Relaxed structures from a DFT study of interstitial H at the 1/2⟨110⟩ edge dislocation in Pd (Fm-3m)

They can include metastable forms and reference structures, such as a clean host or a free molecule. Learned potentials proposed many of the starting structures, and made any amorphous part.

The defect in the dipole's cell (HPd744), relaxed in PBEsol with the first 502 atoms held:
745
Lattice="42.7653 0 0 0.0709 26.8455 2.3746 0 0 9.4982" pbc="T T T"
Pd 19.952 1.072 0.744
Pd 17.099 1.223 0.717
Pd 42.672 1.163 0.729
Pd 2.759 1.301 0.702
Pd 5.615 1.403 0.681
Pd 8.49 1.445 0.675
Pd 11.375 1.429 0.677
Pd 14.242 1.353 0.69
Pd 28.56 7.422 0.691
Pd 31.296 7.415 0.692
Pd 34.032 7.45 0.688
Pd 25.825 7.469 0.686
Pd 36.768 7.527 0.678
Pd 23.094 7.56 0.677
Pd 17.703 7.836 0.699
Pd 2.09 7.926 0.721
Pd 25.638 0.809 0.789
Pd 22.799 0.926 0.769
Pd 15.075 7.994 0.783
Pd 4.701 8.055 0.832
Pd 12.482 8.064 0.921
Pd 9.889 8.043 1.013
Pd 7.291 8.064 0.969
Pd 1.243 3.424 1.444
Pd 15.761 3.484 1.424
Pd 4.111 3.552 1.403
Pd 7.01 3.616 1.367
Pd 9.948 3.619 1.358
Pd 12.875 3.589 1.381
Pd 27.099 2.981 1.532
Pd 24.288 3.066 1.517
Pd 21.464 3.19 1.493
Pd 18.623 3.336 1.463
Pd 41.16 3.28 1.475
Pd 27.237 9.691 1.487
Pd 29.941 9.666 1.484
Pd 24.538 9.759 1.493
Pd 38.043 9.832 1.492
Pd 21.853 9.876 1.502
Pd 19.187 10.027 1.525
Pd 40.721 9.968 1.505
Pd 0.616 10.122 1.538
Pd 16.535 10.191 1.566
Pd 3.267 10.27 1.586
Pd 5.924 10.349 1.65
Pd 13.882 10.313 1.624
Pd 22.004 16.691 1.582
Pd 19.348 16.853 1.617
Pd 16.674 16.993 1.633
Pd 3.171 17.056 1.639
Pd 5.872 17.128 1.643
Pd 11.281 17.143 1.644
Pd 13.982 17.092 1.639
Pd 8.577 17.154 1.645
Pd 11.226 10.348 1.686
Pd 8.577 10.352 1.699
Pd 8.475 5.786 1.98
Pd 11.438 5.781 2
Pd 14.426 5.729 2.107
Pd 5.493 5.775 2.059
Pd 39.642 5.413 2.242
Pd 20.17 5.457 2.229
Pd 42.453 5.544 2.21
Pd 17.334 5.599 2.187
Pd 2.546 5.68 2.16
Pd 25.754 5.236 2.28
Pd 28.529 5.183 2.29
Pd 31.3 5.176 2.292
Pd 34.073 5.216 2.284
Pd 22.97 5.331 2.259
Pd 36.852 5.298 2.267
Pd 25.925 11.978 2.299
Pd 23.247 12.076 2.317
Pd 20.579 12.222 2.337
Pd 41.996 12.32 2.348
Pd 4.317 26.004 2.342
Pd 12.827 26.043 2.337
Pd 7.152 26.075 2.332
Pd 9.99 26.089 2.332
Pd 17.918 12.384 2.362
Pd 1.894 12.47 2.375
Pd 15.253 12.525 2.39
Pd 4.564 12.58 2.404
Pd 7.238 12.622 2.434
Pd 9.909 12.623 2.443
Pd 12.581 12.602 2.422
Pd 23.479 18.884 2.389
Pd 20.831 19.043 2.447
Pd 4.473 19.346 2.444
Pd 15.414 19.299 2.449
Pd 7.209 19.397 2.438
Pd 9.945 19.406 2.438
Pd 12.681 19.374 2.441
Pd 24.215 25.512 2.43
Pd 21.361 25.654 2.402
Pd 18.509 25.806 2.376
Pd 1.48 25.888 2.362
Pd 15.665 25.943 2.352
Pd 18.136 19.185 2.457
Pd 9.933 1.444 3.05
Pd 21.734 7.62 3.048
Pd 38.132 7.58 3.047
Pd 40.849 7.706 3.042
Pd 21.376 0.997 3.132
Pd 18.526 1.148 3.105
Pd 1.333 1.235 3.09
Pd 15.671 1.293 3.078
Pd 4.186 1.359 3.065
Pd 7.05 1.432 3.051
Pd 12.811 1.399 3.056
Pd 27.192 7.44 3.064
Pd 29.928 7.414 3.066
Pd 32.664 7.428 3.065
Pd 24.458 7.51 3.056
Pd 35.4 7.484 3.058
Pd 0.767 7.849 3.065
Pd 19.036 7.759 3.056
Pd 16.382 7.917 3.107
Pd 3.401 8 3.143
Pd 24.613 14.282 3.111
Pd 21.947 14.417 3.14
Pd 24.219 0.863 3.154
Pd 13.777 8.047 3.224
Pd 19.286 14.579 3.166
Pd 16.62 14.729 3.186
Pd 3.207 14.797 3.197
Pd 13.942 14.833 3.203
Pd 5.89 14.87 3.212
Pd 8.575 14.893 3.223
Pd 11.259 14.882 3.219
Pd 3.027 21.535 3.233
Pd 16.91 21.475 3.249
Pd 5.805 21.612 3.218
Pd 8.577 21.646 3.212
Pd 11.348 21.633 3.215
Pd 14.124 21.575 3.226
Pd 5.997 8.076 3.279
Pd 22.554 21.204 3.323
Pd 19.713 21.346 3.279
Pd 8.589 8.047 3.383
Pd 11.187 8.053 3.356
Pd 8.476 3.621 3.733
Pd 11.417 3.611 3.74
Pd 17.194 3.412 3.819
Pd 42.581 3.352 3.835
Pd 2.674 3.493 3.799
Pd 14.322 3.546 3.776
Pd 5.555 3.595 3.758
Pd 25.695 3.018 3.901
Pd 28.502 2.957 3.91
Pd 22.878 3.124 3.88
Pd 39.743 3.211 3.863
Pd 20.046 3.261 3.853
Pd 25.887 9.719 3.865
Pd 28.589 9.673 3.86
Pd 31.293 9.667 3.858
Pd 23.193 9.812 3.871
Pd 20.518 9.949 3.886
Pd 39.384 9.897 3.871
Pd 42.053 10.044 3.894
Pd 17.86 10.109 3.918
Pd 1.941 10.2 3.935
Pd 23.329 16.611 3.933
Pd 4.595 10.321 3.991
Pd 12.553 10.34 4.032
Pd 15.209 10.262 3.968
Pd 20.678 16.774 3.976
Pd 18.014 16.927 4.001
Pd 15.33 17.049 4.011
Pd 4.52 17.098 4.015
Pd 7.224 17.146 4.019
Pd 12.632 17.124 4.016
Pd 9.929 17.153 4.02
Pd 21.264 23.466 4.046
Pd 18.42 23.614 4.015
Pd 15.594 23.741 3.99
Pd 4.367 23.796 3.978
Pd 12.782 23.831 3.973
Pd 7.174 23.86 3.968
Pd 9.977 23.872 3.967
Pd 9.901 10.349 4.076
Pd 7.252 10.355 4.055
Pd 6.989 5.788 4.382
Pd 9.954 5.783 4.352
Pd 12.933 5.767 4.423
Pd 4.006 5.738 4.491
Pd 15.892 5.67 4.529
Pd 24.363 5.279 4.645
Pd 21.572 5.391 4.62
Pd 38.245 5.352 4.63
Pd 18.758 5.527 4.585
Pd 41.043 5.477 4.601
Pd 1.108 5.613 4.563
Pd 27.142 5.204 4.661
Pd 29.914 5.174 4.666
Pd 32.686 5.19 4.664
Pd 35.461 5.252 4.652
Pd 24.585 12.019 4.683
Pd 27.267 11.95 4.665
Pd 21.912 12.145 4.7
Pd 19.249 12.303 4.723
Pd 0.562 12.397 4.736
Pd 17.086 25.878 4.738
Pd 2.899 25.951 4.726
Pd 5.735 26.046 4.71
Pd 14.246 25.999 4.718
Pd 8.571 26.089 4.706
Pd 11.409 26.073 4.708
Pd 3.228 12.533 4.763
Pd 16.587 12.46 4.75
Pd 5.901 12.609 4.794
Pd 8.574 12.625 4.817
Pd 11.244 12.617 4.81
Pd 13.917 12.572 4.78
Pd 22.162 18.965 4.8
Pd 19.489 19.117 4.83
Pd 16.778 19.246 4.829
Pd 3.105 19.305 4.824
Pd 14.048 19.342 4.819
Pd 5.841 19.377 4.815
Pd 8.577 19.406 4.812
Pd 11.313 19.395 4.813
Pd 22.787 25.58 4.791
Pd 19.934 25.73 4.764
Pd 5.615 1.403 5.43
Pd 8.49 1.445 5.424
Pd 11.375 1.429 5.426
Pd 14.242 1.353 5.44
Pd 28.56 7.422 5.44
Pd 31.296 7.415 5.441
Pd 34.032 7.45 5.437
Pd 25.825 7.469 5.435
Pd 36.768 7.527 5.427
Pd 23.094 7.56 5.426
Pd 39.493 7.641 5.417
Pd 20.381 7.686 5.423
Pd 17.703 7.836 5.448
Pd 42.196 7.776 5.423
Pd 25.638 0.809 5.538
Pd 22.799 0.926 5.518
Pd 19.952 1.072 5.493
Pd 17.099 1.223 5.466
Pd 42.672 1.163 5.478
Pd 2.759 1.301 5.452
Pd 2.09 7.926 5.47
Pd 15.075 7.994 5.532
Pd 23.279 14.343 5.501
Pd 20.617 14.498 5.528
Pd 4.701 8.055 5.581
Pd 1.869 14.739 5.564
Pd 17.954 14.658 5.551
Pd 4.548 14.841 5.579
Pd 15.282 14.788 5.569
Pd 7.233 14.886 5.593
Pd 9.917 14.891 5.597
Pd 12.601 14.864 5.586
Pd 18.308 21.413 5.638
Pd 15.515 21.529 5.611
Pd 4.417 21.579 5.599
Pd 7.191 21.635 5.588
Pd 9.963 21.645 5.587
Pd 12.735 21.609 5.594
Pd 7.291 8.064 5.718
Pd 12.482 8.064 5.67
Pd 21.126 21.276 5.673
Pd 9.889 8.043 5.763
Pd 7.01 3.616 6.116
Pd 9.948 3.619 6.107
Pd 12.875 3.589 6.13
Pd 21.464 3.19 6.242
Pd 18.623 3.336 6.212
Pd 41.16 3.28 6.225
Pd 1.243 3.424 6.193
Pd 15.761 3.484 6.173
Pd 4.111 3.552 6.153
Pd 27.237 9.691 6.236
Pd 29.941 9.666 6.233
Pd 24.538 9.759 6.242
Pd 38.043 9.832 6.241
Pd 27.099 2.981 6.281
Pd 24.288 3.066 6.266
Pd 21.853 9.876 6.251
Pd 19.187 10.027 6.274
Pd 40.721 9.968 6.254
Pd 0.616 10.122 6.287
Pd 16.535 10.191 6.316
Pd 3.267 10.27 6.336
Pd 22.004 16.691 6.331
Pd 5.771 23.834 6.346
Pd 8.575 23.873 6.341
Pd 11.379 23.858 6.343
Pd 5.924 10.349 6.399
Pd 11.226 10.348 6.435
Pd 13.882 10.313 6.373
Pd 8.577 10.352 6.448
Pd 19.348 16.853 6.366
Pd 16.674 16.993 6.382
Pd 3.171 17.056 6.388
Pd 5.872 17.128 6.392
Pd 11.281 17.143 6.393
Pd 13.982 17.092 6.388
Pd 8.577 17.154 6.395
Pd 22.693 23.391 6.439
Pd 19.839 23.541 6.404
Pd 2.961 23.748 6.362
Pd 17.005 23.681 6.376
Pd 14.187 23.792 6.355
Pd 8.475 5.786 6.729
Pd 11.438 5.781 6.749
Pd 5.493 5.775 6.808
Pd 17.334 5.599 6.937
Pd 2.546 5.68 6.909
Pd 14.426 5.729 6.856
Pd 25.754 5.236 7.029
Pd 28.529 5.183 7.039
Pd 31.3 5.176 7.041
Pd 34.073 5.216 7.034
Pd 22.97 5.331 7.008
Pd 36.852 5.298 7.016
Pd 39.642 5.413 6.991
Pd 20.17 5.457 6.978
Pd 42.453 5.544 6.959
Pd 25.925 11.978 7.048
Pd 23.247 12.076 7.066
Pd 20.579 12.222 7.086
Pd 41.996 12.32 7.097
Pd 17.918 12.384 7.111
Pd 1.894 12.47 7.124
Pd 15.253 12.525 7.139
Pd 23.479 18.884 7.138
Pd 18.509 25.806 7.125
Pd 1.48 25.888 7.111
Pd 15.665 25.943 7.102
Pd 4.317 26.004 7.091
Pd 12.827 26.043 7.086
Pd 7.152 26.075 7.082
Pd 9.99 26.089 7.081
Pd 4.564 12.58 7.153
Pd 7.238 12.622 7.183
Pd 9.909 12.623 7.192
Pd 12.581 12.602 7.171
Pd 20.831 19.043 7.196
Pd 18.136 19.185 7.206
Pd 4.473 19.346 7.193
Pd 15.414 19.299 7.198
Pd 7.209 19.397 7.187
Pd 9.945 19.406 7.187
Pd 12.681 19.374 7.19
Pd 24.215 25.512 7.179
Pd 21.361 25.654 7.152
Pd 1.333 1.235 7.839
Pd 15.671 1.293 7.827
Pd 4.186 1.359 7.814
Pd 7.05 1.432 7.799
Pd 9.933 1.444 7.799
Pd 12.811 1.399 7.805
Pd 27.192 7.44 7.813
Pd 29.928 7.414 7.815
Pd 32.664 7.428 7.814
Pd 24.458 7.51 7.805
Pd 35.4 7.484 7.807
Pd 21.734 7.62 7.797
Pd 38.132 7.58 7.796
Pd 40.849 7.706 7.791
Pd 0.767 7.849 7.814
Pd 19.036 7.759 7.804
Pd 24.219 0.863 7.903
Pd 21.376 0.997 7.88
Pd 18.526 1.148 7.854
Pd 16.382 7.917 7.856
Pd 3.401 8 7.892
Pd 24.613 14.282 7.861
Pd 21.947 14.417 7.889
Pd 19.286 14.579 7.915
Pd 16.62 14.729 7.935
Pd 3.207 14.797 7.946
Pd 13.777 8.047 7.973
Pd 5.997 8.076 8.028
Pd 13.942 14.833 7.953
Pd 5.89 14.87 7.961
Pd 8.575 14.893 7.972
Pd 11.259 14.883 7.968
Pd 19.713 21.346 8.029
Pd 3.027 21.535 7.982
Pd 16.91 21.475 7.998
Pd 5.805 21.612 7.967
Pd 8.577 21.646 7.961
Pd 11.348 21.633 7.964
Pd 14.124 21.575 7.975
Pd 8.589 8.047 8.132
Pd 11.187 8.053 8.105
Pd 22.554 21.204 8.073
Pd 2.674 3.493 8.548
Pd 14.322 3.546 8.525
Pd 5.555 3.595 8.507
Pd 8.476 3.621 8.482
Pd 11.417 3.611 8.489
Pd 22.878 3.124 8.629
Pd 39.743 3.211 8.612
Pd 20.046 3.261 8.602
Pd 17.194 3.412 8.568
Pd 42.581 3.352 8.584
Pd 25.887 9.719 8.614
Pd 28.589 9.673 8.609
Pd 31.293 9.667 8.607
Pd 23.193 9.812 8.62
Pd 20.518 9.949 8.635
Pd 39.384 9.897 8.62
Pd 42.053 10.044 8.642
Pd 25.695 3.018 8.65
Pd 28.502 2.957 8.659
Pd 17.86 10.109 8.667
Pd 1.941 10.2 8.684
Pd 4.595 10.321 8.74
Pd 15.209 10.262 8.717
Pd 23.329 16.611 8.682
Pd 20.678 16.774 8.725
Pd 18.014 16.927 8.75
Pd 15.594 23.741 8.739
Pd 4.367 23.796 8.727
Pd 12.782 23.831 8.722
Pd 7.174 23.86 8.717
Pd 9.977 23.872 8.716
Pd 9.901 10.349 8.825
Pd 12.553 10.34 8.781
Pd 7.252 10.355 8.804
Pd 15.33 17.049 8.76
Pd 4.52 17.098 8.764
Pd 7.224 17.146 8.768
Pd 12.632 17.124 8.765
Pd 9.929 17.153 8.769
Pd 21.264 23.466 8.795
Pd 18.42 23.614 8.764
Pd 6.989 5.788 9.131
Pd 9.954 5.783 9.101
Pd 4.006 5.738 9.24
Pd 12.933 5.767 9.172
Pd 18.758 5.527 9.334
Pd 1.108 5.613 9.312
Pd 15.892 5.67 9.278
Pd 27.142 5.204 9.41
Pd 29.914 5.174 9.415
Pd 32.686 5.19 9.413
Pd 24.363 5.279 9.394
Pd 35.461 5.252 9.401
Pd 21.572 5.391 9.368
Pd 38.245 5.352 9.379
Pd 41.043 5.477 9.35
Pd 24.585 12.02 9.431
Pd 27.267 11.95 9.414
Pd 21.912 12.145 9.449
Pd 19.249 12.303 9.472
Pd 0.562 12.397 9.485
Pd 3.228 12.533 9.512
Pd 16.587 12.46 9.499
Pd 5.901 12.609 9.543
Pd 13.917 12.572 9.529
Pd 22.162 18.965 9.549
Pd 22.787 25.58 9.54
Pd 19.934 25.73 9.513
Pd 17.086 25.878 9.487
Pd 2.899 25.951 9.474
Pd 5.735 26.046 9.459
Pd 14.246 25.999 9.467
Pd 8.571 26.089 9.455
Pd 11.409 26.073 9.457
Pd 8.574 12.625 9.566
Pd 11.244 12.617 9.559
Pd 19.489 19.117 9.579
Pd 16.778 19.246 9.578
Pd 3.105 19.305 9.573
Pd 14.048 19.342 9.568
Pd 5.841 19.377 9.564
Pd 8.577 19.406 9.561
Pd 11.313 19.395 9.562
Pd 39.493 7.641 10.166
Pd 20.381 7.686 10.172
Pd 42.196 7.776 10.172
Pd 23.279 14.343 10.25
Pd 20.617 14.498 10.277
Pd 1.869 14.739 10.313
Pd 17.954 14.658 10.3
Pd 4.548 14.841 10.328
Pd 15.282 14.788 10.318
Pd 7.233 14.886 10.342
Pd 9.917 14.891 10.346
Pd 12.601 14.864 10.335
Pd 4.417 21.579 10.348
Pd 7.191 21.635 10.337
Pd 9.963 21.645 10.336
Pd 12.735 21.609 10.343
Pd 21.126 21.276 10.422
Pd 18.308 21.413 10.386
Pd 15.515 21.529 10.36
Pd 2.961 23.748 11.111
Pd 17.005 23.681 11.125
Pd 5.771 23.834 11.095
Pd 14.187 23.792 11.104
Pd 8.575 23.873 11.09
Pd 11.379 23.858 11.092
Pd 22.693 23.391 11.188
Pd 19.839 23.541 11.153
Pd 28.474 0.746 0.796
Pd 31.314 0.734 0.792
Pd 34.148 0.785 0.783
Pd 36.984 0.889 0.768
Pd 39.827 1.023 0.751
Pd 29.904 2.947 1.536
Pd 32.707 2.966 1.532
Pd 35.513 3.037 1.52
Pd 38.33 3.147 1.5
Pd 32.646 9.677 1.485
Pd 35.35 9.731 1.489
Pd 24.655 16.543 1.53
Pd 27.311 16.476 1.466
Pd 32.611 16.461 1.46
Pd 35.27 16.502 1.527
Pd 37.92 16.644 1.575
Pd 40.576 16.798 1.613
Pd 0.482 16.939 1.633
Pd 28.665 18.77 2.141
Pd 31.261 18.767 2.133
Pd 28.609 11.934 2.284
Pd 31.293 11.928 2.283
Pd 33.979 11.955 2.295
Pd 36.661 12.037 2.308
Pd 39.333 12.169 2.324
Pd 33.851 18.736 2.257
Pd 26.079 18.766 2.266
Pd 36.457 18.838 2.384
Pd 39.099 18.995 2.441
Pd 27.075 25.415 2.447
Pd 32.837 25.395 2.44
Pd 35.702 25.48 2.421
Pd 38.561 25.614 2.405
Pd 41.405 25.751 2.383
Pd 41.788 19.131 2.459
Pd 1.741 19.253 2.454
Pd 29.948 25.384 2.451
Pd 38.404 0.952 3.134
Pd 41.25 1.093 3.115
Pd 27.286 14.213 3.079
Pd 29.957 14.195 3.061
Pd 32.629 14.199 3.076
Pd 35.303 14.248 3.107
Pd 37.971 14.37 3.132
Pd 29.896 0.73 3.168
Pd 27.056 0.77 3.169
Pd 32.731 0.751 3.163
Pd 35.565 0.831 3.151
Pd 40.633 14.522 3.158
Pd 0.533 14.671 3.181
Pd 37.374 21.165 3.325
Pd 40.209 21.297 3.283
Pd 0.243 21.424 3.256
Pd 25.471 21.08 3.409
Pd 34.426 21.053 3.418
Pd 28.453 21.041 3.51
Pd 31.398 21.034 3.531
Pd 28.637 16.471 3.814
Pd 31.285 16.465 3.811
Pd 31.305 2.949 3.91
Pd 34.109 2.995 3.901
Pd 36.92 3.088 3.885
Pd 33.998 9.698 3.862
Pd 36.698 9.777 3.865
Pd 25.982 16.498 3.873
Pd 33.94 16.473 3.869
Pd 36.595 16.569 3.928
Pd 39.246 16.723 3.971
Pd 41.909 16.871 3.999
Pd 1.824 17.002 4.011
Pd 38.655 23.423 4.048
Pd 41.496 23.562 4.023
Pd 1.555 23.691 3.998
Pd 27.013 23.227 4.126
Pd 29.939 23.206 4.144
Pd 32.885 23.202 4.113
Pd 24.127 23.321 4.086
Pd 35.786 23.286 4.073
Pd 29.963 18.777 4.493
Pd 32.557 18.748 4.554
Pd 27.371 18.757 4.571
Pd 29.951 11.927 4.656
Pd 32.636 11.936 4.662
Pd 35.321 11.989 4.677
Pd 37.998 12.099 4.69
Pd 40.665 12.244 4.71
Pd 24.782 18.811 4.709
Pd 35.149 18.778 4.695
Pd 42.827 25.821 4.748
Pd 37.77 18.921 4.793
Pd 40.439 19.065 4.829
Pd 0.379 19.195 4.832
Pd 28.511 25.39 4.826
Pd 31.401 25.375 4.818
Pd 34.271 25.43 4.803
Pd 25.643 25.456 4.816
Pd 37.128 25.54 4.786
Pd 39.982 25.681 4.769
Pd 28.622 14.2 5.441
Pd 31.292 14.193 5.439
Pd 28.477 0.742 5.543
Pd 31.314 0.733 5.541
Pd 34.148 0.785 5.534
Pd 36.984 0.889 5.517
Pd 39.825 1.021 5.499
Pd 25.949 14.238 5.469
Pd 33.966 14.215 5.465
Pd 36.639 14.303 5.494
Pd 39.302 14.445 5.519
Pd 41.965 14.597 5.545
Pd 41.612 21.361 5.643
Pd 1.637 21.482 5.618
Pd 23.999 21.135 5.733
Pd 35.922 21.101 5.72
Pd 38.798 21.231 5.673
Pd 26.963 21.05 5.842
Pd 32.916 21.033 5.843
Pd 29.93 21.038 5.905
Pd 38.33 3.148 6.248
Pd 32.646 9.677 6.234
Pd 35.35 9.731 6.237
Pd 27.31 16.476 6.215
Pd 29.96 16.469 6.178
Pd 32.609 16.46 6.209
Pd 29.904 2.947 6.285
Pd 32.706 2.966 6.281
Pd 35.513 3.037 6.269
Pd 24.654 16.543 6.28
Pd 35.269 16.51 6.275
Pd 37.92 16.645 6.325
Pd 40.576 16.798 6.362
Pd 0.482 16.939 6.381
Pd 37.221 23.352 6.433
Pd 40.077 23.492 6.409
Pd 0.144 23.627 6.385
Pd 28.474 23.209 6.513
Pd 31.422 23.197 6.505
Pd 34.342 23.241 6.463
Pd 25.566 23.264 6.482
Pd 28.666 18.768 6.891
Pd 31.262 18.767 6.879
Pd 28.609 11.934 7.033
Pd 31.293 11.927 7.032
Pd 33.979 11.954 7.044
Pd 33.849 18.736 6.992
Pd 26.079 18.766 7.015
Pd 36.661 12.037 7.057
Pd 39.333 12.167 7.073
Pd 36.453 18.847 7.124
Pd 41.404 25.75 7.132
Pd 39.098 18.994 7.19
Pd 41.788 19.131 7.207
Pd 1.741 19.252 7.203
Pd 27.076 25.414 7.197
Pd 29.96 25.374 7.196
Pd 32.84 25.394 7.188
Pd 35.701 25.481 7.17
Pd 38.554 25.609 7.151
Pd 27.286 14.213 7.828
Pd 29.957 14.195 7.81
Pd 32.628 14.195 7.824
Pd 29.895 0.732 7.917
Pd 27.058 0.769 7.916
Pd 32.731 0.752 7.913
Pd 35.565 0.832 7.9
Pd 38.405 0.954 7.883
Pd 41.249 1.092 7.864
Pd 35.304 14.247 7.854
Pd 37.973 14.368 7.88
Pd 40.634 14.521 7.907
Pd 0.533 14.671 7.93
Pd 40.21 21.296 8.031
Pd 0.244 21.423 8.004
Pd 34.447 21.069 8.112
Pd 37.378 21.164 8.06
Pd 25.47 21.08 8.158
Pd 28.453 21.04 8.26
Pd 31.417 21.034 8.255
Pd 36.92 3.089 8.634
Pd 33.998 9.698 8.611
Pd 36.698 9.776 8.613
Pd 25.982 16.498 8.622
Pd 28.636 16.471 8.564
Pd 31.284 16.462 8.559
Pd 33.939 16.465 8.615
Pd 31.305 2.95 8.659
Pd 34.109 2.996 8.651
Pd 36.597 16.567 8.675
Pd 39.247 16.722 8.719
Pd 41.909 16.87 8.748
Pd 1.555 23.69 8.747
Pd 1.824 17.002 8.76
Pd 24.127 23.321 8.835
Pd 35.792 23.299 8.827
Pd 38.653 23.422 8.795
Pd 41.496 23.561 8.771
Pd 27.014 23.226 8.875
Pd 29.948 23.2 8.888
Pd 32.885 23.209 8.868
Pd 29.962 18.778 9.241
Pd 32.552 18.738 9.3
Pd 27.371 18.756 9.32
Pd 29.951 11.927 9.405
Pd 32.636 11.935 9.412
Pd 35.321 11.988 9.425
Pd 37.998 12.098 9.439
Pd 35.155 18.754 9.444
Pd 40.665 12.244 9.459
Pd 24.782 18.811 9.458
Pd 37.774 18.921 9.54
Pd 37.132 25.545 9.537
Pd 39.982 25.68 9.516
Pd 42.826 25.821 9.496
Pd 40.441 19.064 9.577
Pd 0.38 19.194 9.581
Pd 28.515 25.387 9.571
Pd 31.399 25.379 9.569
Pd 34.271 25.429 9.558
Pd 25.644 25.456 9.564
H 34.376 20.497 9.834
Pd 25.95 14.239 10.219
Pd 28.622 14.2 10.19
Pd 31.292 14.193 10.188
Pd 33.966 14.213 10.214
Pd 36.639 14.301 10.242
Pd 39.302 14.445 10.268
Pd 41.965 14.597 10.294
Pd 38.804 21.231 10.422
Pd 41.615 21.361 10.392
Pd 1.638 21.482 10.367
Pd 23.999 21.135 10.482
Pd 35.97 21.112 10.488
Pd 26.961 21.049 10.59
Pd 29.929 21.04 10.649
Pd 32.846 21.035 10.634
Pd 29.961 16.47 10.927
Pd 0.145 23.628 11.134
Pd 34.339 23.235 11.221
Pd 25.566 23.264 11.231
Pd 37.233 23.363 11.19
Pd 40.079 23.493 11.158
Pd 28.473 23.21 11.261
Pd 31.403 23.214 11.265
